Relaxed structures from a DFT study of the reaction Cl* + H* → HCl(g) (recombinative desorption) at neighbouring atoms of two dimers in one row (Ge-Cl and Ge-H) on otherwise clean Ge(001)-2×1, with one As atom as the first atom's partner in its dimer

They can include metastable forms and reference structures, such as a clean host or a free molecule. Learned potentials proposed many of the starting structures, and made any amorphous part.

A slab (AsClGe111H33, net moment 1 μB), relaxed in r2SCAN+rVV10 with the first 64 atoms held:
146
Lattice="16.001 0 0 0 16.001 0 0 0 25" pbc="T T F"
H 2 0.829 6
H 6 0.829 6
H 10.001 0.829 6
H 14.001 0.829 6
H 2 3.171 6
H 6 3.171 6
H 10.001 3.171 6
H 14.001 3.171 6
H 2 4.829 6
H 6 4.829 6
H 10.001 4.829 6
H 14.001 4.829 6
H 2 7.171 6
H 6 7.171 6
H 10.001 7.171 6
H 14.001 7.171 6
H 2 8.83 6
H 6 8.83 6
H 10.001 8.83 6
H 14.001 8.83 6
H 2 11.172 6
H 6 11.172 6
H 10.001 11.172 6
H 14.001 11.172 6
H 2 12.83 6
H 6 12.83 6
H 10.001 12.83 6
H 14.001 12.83 6
H 2 15.172 6
H 6 15.172 6
H 10.001 15.172 6
H 14.001 15.172 6
Ge 2 2 7
Ge 6 2 7
Ge 10.001 2 7
Ge 14.001 2 7
Ge 2 6 7
Ge 6 6 7
Ge 10.001 6 7
Ge 14.001 6 7
Ge 2 10.001 7
Ge 6 10.001 7
Ge 10.001 10.001 7
Ge 14.001 10.001 7
Ge 2 14.001 7
Ge 6 14.001 7
Ge 10.001 14.001 7
Ge 14.001 14.001 7
Ge 0 2 8.414
Ge 4 2 8.414
Ge 8.001 2 8.414
Ge 12.001 2 8.414
Ge 0 6 8.414
Ge 4 6 8.414
Ge 8.001 6 8.414
Ge 12.001 6 8.414
Ge 0 10.001 8.414
Ge 4 10.001 8.414
Ge 8.001 10.001 8.414
Ge 12.001 10.001 8.414
Ge 0 14.001 8.414
Ge 4 14.001 8.414
Ge 8.001 14.001 8.414
Ge 12.001 14.001 8.414
Ge 4.06 0.002 9.822
Ge 7.99 0.002 9.825
Ge 12.056 0 9.829
Ge 15.982 0 9.829
Ge 4.019 4.001 9.829
Ge 7.939 3.999 9.823
Ge 12.019 3.996 9.818
Ge 15.94 4.002 9.825
Ge 4.059 7.999 9.823
Ge 7.975 7.999 9.813
Ge 12.05 8 9.822
Ge 15.99 8.001 9.823
Ge 4.017 12 9.828
Ge 7.952 12.001 9.823
Ge 12.026 12.003 9.818
Ge 15.938 12 9.827
Ge 2.03 0 11.144
Ge 1.97 4.002 11.147
Ge 9.979 3.988 11.133
Ge 2.031 8.001 11.149
Ge 10.01 8.001 11.131
Ge 1.97 11.999 11.148
Ge 9.99 12.006 11.136
Ge 10.027 15.996 11.161
Ge 6.028 0.008 11.323
Ge 5.978 4.006 11.34
Ge 13.969 4.002 11.331
Ge 6.026 7.992 11.327
Ge 14.026 8.007 11.315
Ge 5.983 11.996 11.327
Ge 13.971 12.002 11.339
Ge 14.022 15.997 11.337
Ge 2.001 2 12.535
Ge 10.001 2.003 12.544
Ge 2.002 6 12.539
Ge 9.957 5.989 12.485
Ge 2.001 10 12.542
Ge 9.984 10.005 12.489
Ge 2.001 14.002 12.534
Ge 10.031 13.991 12.533
Ge 6.002 2.001 12.796
Ge 14.002 2.004 12.793
Ge 6.016 6.004 12.811
Ge 14.014 6.015 12.78
Ge 5.993 9.992 12.784
Ge 14.001 9.987 12.792
Ge 5.987 14.005 12.776
Ge 13.988 14.002 12.809
Ge 11.875 6.102 14.039
Ge 11.861 9.945 14.05
Ge 3.913 1.874 14.13
Ge 11.916 1.89 14.138
Ge 0.089 2.129 14.13
Ge 8.086 2.155 14.144
Ge 0.089 5.874 14.138
Ge 8.137 5.873 14.112
Ge 3.918 6.135 14.137
Ge 3.916 9.868 14.139
Ge 8.118 10.025 14.058
Ge 0.084 10.128 14.136
Ge 0.086 13.87 14.126
Ge 8.09 13.975 14.083
Ge 3.912 14.133 14.132
Ge 11.892 14.077 14.136
Ge 9.043 0.054 14.928
Ge 3.015 4.005 14.917
Ge 0.993 8.003 14.923
Ge 3.017 12.001 14.917
Ge 0.986 15.998 14.915
Ge 10.972 4.002 14.95
Ge 8.836 7.971 15.209
Ge 8.805 11.993 15.346
Ge 11.312 11.989 15.34
As 11.352 8.008 15.526
Ge 3.378 0.004 15.746
Ge 0.622 3.997 15.747
Ge 0.624 12.003 15.745
Ge 11.422 15.989 15.728
Ge 8.587 4.026 15.764
Ge 3.383 8 15.759
H 8.212 11.997 16.763
Cl 8.109 8.024 17.28

A slab (AsClGe111H33, net moment 1 μB), relaxed in r2SCAN+rVV10 with the first 64 atoms held:
146
Lattice="16.001 0 0 0 16.001 0 0 0 25" pbc="T T F"
H 2 0.829 6
H 6 0.829 6
H 10.001 0.829 6
H 14.001 0.829 6
H 2 3.171 6
H 6 3.171 6
H 10.001 3.171 6
H 14.001 3.171 6
H 2 4.829 6
H 6 4.829 6
H 10.001 4.829 6
H 14.001 4.829 6
H 2 7.171 6
H 6 7.171 6
H 10.001 7.171 6
H 14.001 7.171 6
H 2 8.83 6
H 6 8.83 6
H 10.001 8.83 6
H 14.001 8.83 6
H 2 11.172 6
H 6 11.172 6
H 10.001 11.172 6
H 14.001 11.172 6
H 2 12.83 6
H 6 12.83 6
H 10.001 12.83 6
H 14.001 12.83 6
H 2 15.172 6
H 6 15.172 6
H 10.001 15.172 6
H 14.001 15.172 6
Ge 2 2 7
Ge 6 2 7
Ge 10.001 2 7
Ge 14.001 2 7
Ge 2 6 7
Ge 6 6 7
Ge 10.001 6 7
Ge 14.001 6 7
Ge 2 10.001 7
Ge 6 10.001 7
Ge 10.001 10.001 7
Ge 14.001 10.001 7
Ge 2 14.001 7
Ge 6 14.001 7
Ge 10.001 14.001 7
Ge 14.001 14.001 7
Ge 0 2 8.414
Ge 4 2 8.414
Ge 8.001 2 8.414
Ge 12.001 2 8.414
Ge 0 6 8.414
Ge 4 6 8.414
Ge 8.001 6 8.414
Ge 12.001 6 8.414
Ge 0 10.001 8.414
Ge 4 10.001 8.414
Ge 8.001 10.001 8.414
Ge 12.001 10.001 8.414
Ge 0 14.001 8.414
Ge 4 14.001 8.414
Ge 8.001 14.001 8.414
Ge 12.001 14.001 8.414
Ge 4.021 -0.001 9.829
Ge 7.945 0.001 9.828
Ge 12.013 0.003 9.824
Ge 15.943 0.001 9.822
Ge 4.058 3.999 9.822
Ge 7.984 3.997 9.82
Ge 12.061 3.998 9.823
Ge 15.979 4.003 9.831
Ge 4.013 8 9.826
Ge 7.948 8.002 9.816
Ge 12.024 8 9.818
Ge 15.946 7.999 9.819
Ge 4.061 12.001 9.825
Ge 7.981 12.003 9.821
Ge 12.053 12.001 9.822
Ge 15.982 11.999 9.83
Ge 1.972 0.002 11.144
Ge 2.028 4.004 11.146
Ge 10.026 3.997 11.138
Ge 9.982 8.009 11.129
Ge 2.03 12.003 11.148
Ge 10.022 12.015 11.141
Ge 9.977 0.001 11.157
Ge 1.97 8.001 11.151
Ge 13.973 0.007 11.322
Ge 6.028 3.99 11.323
Ge 14.019 4.012 11.344
Ge 5.981 8.002 11.319
Ge 13.983 7.99 11.32
Ge 6.027 12.006 11.333
Ge 14.014 11.989 11.334
Ge 5.979 15.994 11.339
Ge 2 2.003 12.532
Ge 10.006 2.007 12.546
Ge 1.999 6 12.542
Ge 10.027 6.004 12.486
Ge 2.001 10.004 12.538
Ge 9.984 10.013 12.492
Ge 2.002 14.005 12.538
Ge 9.96 14.004 12.533
Ge 6 1.998 12.799
Ge 14.004 2.001 12.794
Ge 5.983 5.999 12.77
Ge 13.98 6.014 12.813
Ge 5.991 9.992 12.784
Ge 14.004 9.979 12.793
Ge 6.018 14 12.811
Ge 14.015 14.002 12.773
Ge 8.108 5.985 14.049
Ge 8.087 1.843 14.146
Ge 0.09 1.869 14.129
Ge 3.909 2.125 14.129
Ge 11.923 2.156 14.143
Ge 3.914 5.865 14.14
Ge 11.847 5.974 14.104
Ge 0.08 6.13 14.133
Ge 0.087 9.861 14.137
Ge 11.865 9.922 14.053
Ge 8.115 10.03 14.061
Ge 3.912 10.126 14.135
Ge 3.919 13.865 14.13
Ge 11.917 13.943 14.084
Ge 0.088 14.128 14.131
Ge 8.116 14.088 14.137
Ge 10.975 0.038 14.935
Ge 9.066 3.931 14.94
Ge 0.982 4.001 14.92
Ge 3.018 7.995 14.925
Ge 0.981 11.995 14.916
Ge 3.014 15.992 14.915
Ge 8.897 8.001 15.229
Ge 8.723 12.027 15.33
Ge 11.237 11.941 15.364
As 11.396 7.98 15.52
Ge 0.622 -0.001 15.745
Ge 11.442 4.068 15.732
Ge 3.374 11.999 15.747
Ge 8.594 15.969 15.743
Ge 3.376 3.992 15.75
Ge 0.626 7.992 15.753
H 8.192 11.972 16.771
Cl 8.114 7.979 17.277

A slab (AsGe111H32, net moment 1 μB), relaxed in r2SCAN+rVV10 with the first 64 atoms held:
144
Lattice="16.001 0 0 0 16.001 0 0 0 25" pbc="T T F"
H 2 0.829 6
H 6 0.829 6
H 10.001 0.829 6
H 14.001 0.829 6
H 2 3.171 6
H 6 3.171 6
H 10.001 3.171 6
H 14.001 3.171 6
H 2 4.829 6
H 6 4.829 6
H 10.001 4.829 6
H 14.001 4.829 6
H 2 7.171 6
H 6 7.171 6
H 10.001 7.171 6
H 14.001 7.171 6
H 2 8.83 6
H 6 8.83 6
H 10.001 8.83 6
H 14.001 8.83 6
H 2 11.172 6
H 6 11.172 6
H 10.001 11.172 6
H 14.001 11.172 6
H 2 12.83 6
H 6 12.83 6
H 10.001 12.83 6
H 14.001 12.83 6
H 2 15.172 6
H 6 15.172 6
H 10.001 15.172 6
H 14.001 15.172 6
Ge 2 2 7
Ge 6 2 7
Ge 10.001 2 7
Ge 14.001 2 7
Ge 2 6 7
Ge 6 6 7
Ge 10.001 6 7
Ge 14.001 6 7
Ge 2 10.001 7
Ge 6 10.001 7
Ge 10.001 10.001 7
Ge 14.001 10.001 7
Ge 2 14.001 7
Ge 6 14.001 7
Ge 10.001 14.001 7
Ge 14.001 14.001 7
Ge 0 2 8.414
Ge 4 2 8.414
Ge 8.001 2 8.414
Ge 12.001 2 8.414
Ge 0 6 8.414
Ge 4 6 8.414
Ge 8.001 6 8.414
Ge 12.001 6 8.414
Ge 0 10.001 8.414
Ge 4 10.001 8.414
Ge 8.001 10.001 8.414
Ge 12.001 10.001 8.414
Ge 0 14.001 8.414
Ge 4 14.001 8.414
Ge 8.001 14.001 8.414
Ge 12.001 14.001 8.414
Ge 7.948 0.001 9.832
Ge 12.006 0.003 9.83
Ge 15.942 0 9.822
Ge 4.052 3.999 9.818
Ge 7.975 3.997 9.811
Ge 12.061 4 9.82
Ge 15.977 4.003 9.829
Ge 4.018 8.002 9.826
Ge 7.952 8.003 9.818
Ge 12.031 8.002 9.816
Ge 15.949 8 9.82
Ge 4.061 12.002 9.823
Ge 7.975 12.003 9.823
Ge 12.046 11.995 9.829
Ge 15.981 11.999 9.832
Ge 4.025 15.999 9.832
Ge 1.972 -0.001 11.143
Ge 2.025 4 11.144
Ge 10.016 3.984 11.121
Ge 1.975 8.002 11.148
Ge 9.991 8.016 11.131
Ge 2.031 12.005 11.145
Ge 10.008 12.024 11.151
Ge 9.972 15.989 11.173
Ge 13.971 0.003 11.322
Ge 6.021 3.984 11.315
Ge 14.019 4.006 11.342
Ge 5.989 8.016 11.321
Ge 13.986 7.997 11.323
Ge 6.021 12.02 11.335
Ge 14.014 11.993 11.336
Ge 5.985 15.982 11.345
Ge 2.001 2 12.529
Ge 10.01 2.011 12.543
Ge 2.001 5.999 12.535
Ge 10.048 5.995 12.464
Ge 2.007 10.003 12.535
Ge 10.017 10.011 12.521
Ge 2.007 14.004 12.54
Ge 9.955 13.997 12.569
Ge 5.967 5.999 12.748
Ge 5.997 1.996 12.793
Ge 14.003 1.997 12.794
Ge 13.996 6.013 12.804
Ge 6.01 10.007 12.789
Ge 14.014 9.987 12.799
Ge 6.056 13.999 12.838
Ge 14.007 14.002 12.78
Ge 8.087 5.958 14.04
Ge 8.083 1.83 14.139
Ge 0.091 1.867 14.127
Ge 3.909 2.121 14.127
Ge 11.921 2.139 14.139
Ge 3.911 5.867 14.135
Ge 11.867 5.939 14.09
Ge 0.09 6.13 14.133
Ge 0.099 9.869 14.136
Ge 11.891 10.008 14.09
Ge 3.923 10.138 14.129
Ge 8.101 10.265 14.123
Ge 3.934 13.866 14.124
Ge 11.923 13.911 14.115
Ge 0.087 14.13 14.129
Ge 8.141 13.959 14.199
Ge 8.984 8.09 14.818
Ge 10.971 0.012 14.923
Ge 9.089 3.912 14.931
Ge 0.987 3.997 14.915
Ge 3.027 8.006 14.914
Ge 0.991 12.004 14.919
Ge 3.017 15.986 14.913
As 11.354 7.982 15.447
Ge 11.125 11.967 15.422
Ge 3.38 3.991 15.746
Ge 11.462 4.055 15.735
Ge 0.639 7.998 15.746
Ge 3.384 12.006 15.745
Ge 8.602 15.943 15.703
Ge 0.626 15.999 15.743
Ge 8.558 12.055 15.816
